Relaxed structures: F-43m GaN(110) on F-43m ZnS(110)

3 cells of GaN(110) on 2 of ZnS(110), with [1-1-2] along [001]; the film is strained by −2.5% and −2.5% in the plane and +1.6% along its normal. The learned potential PET-MAD placed the film on the substrate, for up to three pairs of terminations. DFT then relaxed up to 6 Å on each side of the interface, with the rest of the substrate held and the rest of the film rigid, and the same atoms of each slab alone.

The interface (36 Ga, 36 N, 20 S and 20 Zn atoms), relaxed in r2SCAN+rVV10:
112
Lattice="0 5.3705 0 -7.595 0 0 0 0 50.4" pbc="T T F"
S -3.799 4.121 6.777
S -0.002 4.121 6.777
Zn -5.699 3.067 7.342
Zn -1.902 3.067 7.342
Zn -7.593 5.366 8.717
Zn -3.796 5.366 8.717
S -5.695 1.343 8.818
S -1.898 1.343 8.818
Zn -5.695 2.696 10.725
Zn -1.898 2.696 10.725
S -7.594 4.047 10.675
S -3.796 4.047 10.675
Zn -3.798 0 12.595
Zn 0 0 12.595
S -5.696 1.343 12.595
S -1.899 1.343 12.595
Zn -5.696 2.685 14.494
Zn -1.899 2.685 14.494
S -3.798 4.028 14.494
S 0 4.028 14.494
Zn -3.798 0 16.393
Zn 0 0 16.393
S -5.696 1.343 16.393
S -1.899 1.343 16.393
Zn -5.696 2.685 18.291
Zn -1.899 2.685 18.291
S -3.798 4.028 18.291
S 0 4.028 18.291
S -1.932 1.26 20.12
Zn -7.539 0.057 20.165
S -5.66 1.394 20.21
Zn -3.854 5.299 20.245
Zn -1.905 2.735 21.836
S -0.039 4 21.991
Zn -5.728 2.714 22.203
S -3.754 4.042 22.242
S -5.906 0.806 23.552
Zn -3.652 0.614 23.868
S -1.617 1.636 23.863
Zn -0.461 5.018 24.015
N -1.258 4.381 25.765
N -3.856 0.697 25.904
Ga -5.719 0.99 25.881
Ga -0.629 2.592 25.857
N -6.378 2.721 25.897
Ga -3.086 4.419 26.128
N -1.304 1.694 27.447
N -6.352 5.345 27.445
Ga -0.644 5.271 27.43
Ga -3.202 1.632 27.462
N -3.836 3.427 27.514
Ga -5.773 3.524 27.456
N -1.293 4.391 29.05
Ga -5.746 0.817 29.074
N -3.829 0.788 29.09
N -6.354 2.63 29.098
Ga -0.67 2.574 29.061
Ga -3.208 4.351 29.12
Ga -3.209 1.673 30.69
N -1.294 1.707 30.681
Ga -5.748 3.482 30.697
N -3.83 3.483 30.707
N -6.358 5.297 30.686
Ga -0.677 5.261 30.677
Ga -5.742 0.787 32.3
N -3.827 0.811 32.3
N -6.359 2.602 32.3
Ga -0.679 2.577 32.3
Ga -3.211 4.367 32.3
N -1.295 4.392 32.3
Ga -3.211 1.682 33.915
N -1.295 1.706 33.915
Ga -5.742 3.472 33.915
N -3.827 3.497 33.915
N -6.359 5.287 33.915
Ga -0.679 5.262 33.915
Ga -5.742 0.787 35.529
N -3.827 0.811 35.529
N -6.359 2.602 35.529
Ga -0.679 2.577 35.529
Ga -3.211 4.367 35.529
N -1.295 4.392 35.529
Ga -3.211 1.682 37.144
N -1.295 1.706 37.144
Ga -5.742 3.472 37.144
N -3.827 3.497 37.144
N -6.359 5.287 37.144
Ga -0.679 5.262 37.144
Ga -5.742 0.787 38.758
N -3.827 0.811 38.758
N -6.359 2.602 38.758
Ga -0.679 2.577 38.758
Ga -3.211 4.367 38.758
N -1.295 4.392 38.758
Ga -3.205 1.689 40.349
Ga -5.736 3.479 40.349
Ga -0.673 5.269 40.349
N -1.289 1.713 40.375
N -3.821 3.503 40.375
N -6.353 5.293 40.375
Ga -5.734 0.795 42.018
N -3.828 0.806 41.976
N -6.36 2.596 41.976
Ga -0.671 2.585 42.018
Ga -3.203 4.376 42.018
N -1.297 4.386 41.976
Ga -0.554 0.06 43.395
Ga -3.086 1.85 43.395
Ga -5.617 3.64 43.395
N -1.281 1.718 43.637
N -3.812 3.508 43.637
N -6.344 5.298 43.637

The strained slab of F-43m GaN(110) alone (36 Ga and 36 N atoms), relaxed in r2SCAN+rVV10:
72
Lattice="0 5.3705 0 -7.595 0 0 0 0 32" pbc="T T F"
N -3.819 0.822 7.081
N -6.351 2.612 7.081
N -1.288 4.402 7.081
Ga -5.626 0.951 7.317
Ga -0.563 2.741 7.317
Ga -3.095 4.532 7.317
Ga -3.21 1.684 8.702
N -1.303 1.695 8.743
Ga -5.741 3.475 8.702
N -3.835 3.486 8.742
N -6.367 5.276 8.743
Ga -0.678 5.265 8.702
Ga -5.743 0.788 10.369
N -3.827 0.812 10.35
N -6.359 2.602 10.35
Ga -0.68 2.578 10.369
Ga -3.212 4.368 10.369
N -1.296 4.392 10.35
Ga -3.216 1.677 11.962
N -1.301 1.701 11.968
Ga -5.748 3.468 11.962
N -3.832 3.491 11.968
N -6.364 5.282 11.968
Ga -0.684 5.258 11.962
Ga -5.747 0.784 13.575
N -3.831 0.809 13.575
N -6.363 2.599 13.575
Ga -0.684 2.574 13.575
Ga -3.215 4.364 13.575
N -1.3 4.389 13.575
Ga -3.215 1.679 15.19
N -1.3 1.704 15.19
Ga -5.747 3.469 15.19
N -3.831 3.494 15.19
N -6.363 5.284 15.19
Ga -0.684 5.26 15.19
Ga -5.747 0.784 16.804
N -3.831 0.809 16.804
N -6.363 2.599 16.804
Ga -0.684 2.574 16.804
Ga -3.215 4.364 16.804
N -1.3 4.389 16.804
Ga -3.215 1.679 18.419
N -1.3 1.704 18.419
Ga -5.747 3.469 18.419
N -3.831 3.494 18.419
N -6.363 5.284 18.419
Ga -0.684 5.26 18.419
Ga -5.747 0.784 20.033
N -3.831 0.809 20.033
N -6.363 2.599 20.033
Ga -0.684 2.574 20.033
Ga -3.215 4.364 20.033
N -1.3 4.389 20.033
Ga -3.209 1.686 21.624
Ga -5.741 3.476 21.624
Ga -0.677 5.266 21.624
N -1.294 1.71 21.65
N -3.825 3.5 21.65
N -6.357 5.29 21.65
Ga -5.739 0.793 23.293
N -3.833 0.803 23.251
N -6.364 2.593 23.251
Ga -0.675 2.583 23.293
Ga -3.207 4.373 23.293
N -1.301 4.384 23.251
Ga -0.558 0.057 24.669
Ga -3.09 1.847 24.669
Ga -5.622 3.637 24.669
N -1.285 1.715 24.912
N -3.817 3.505 24.912
N -6.348 5.295 24.912
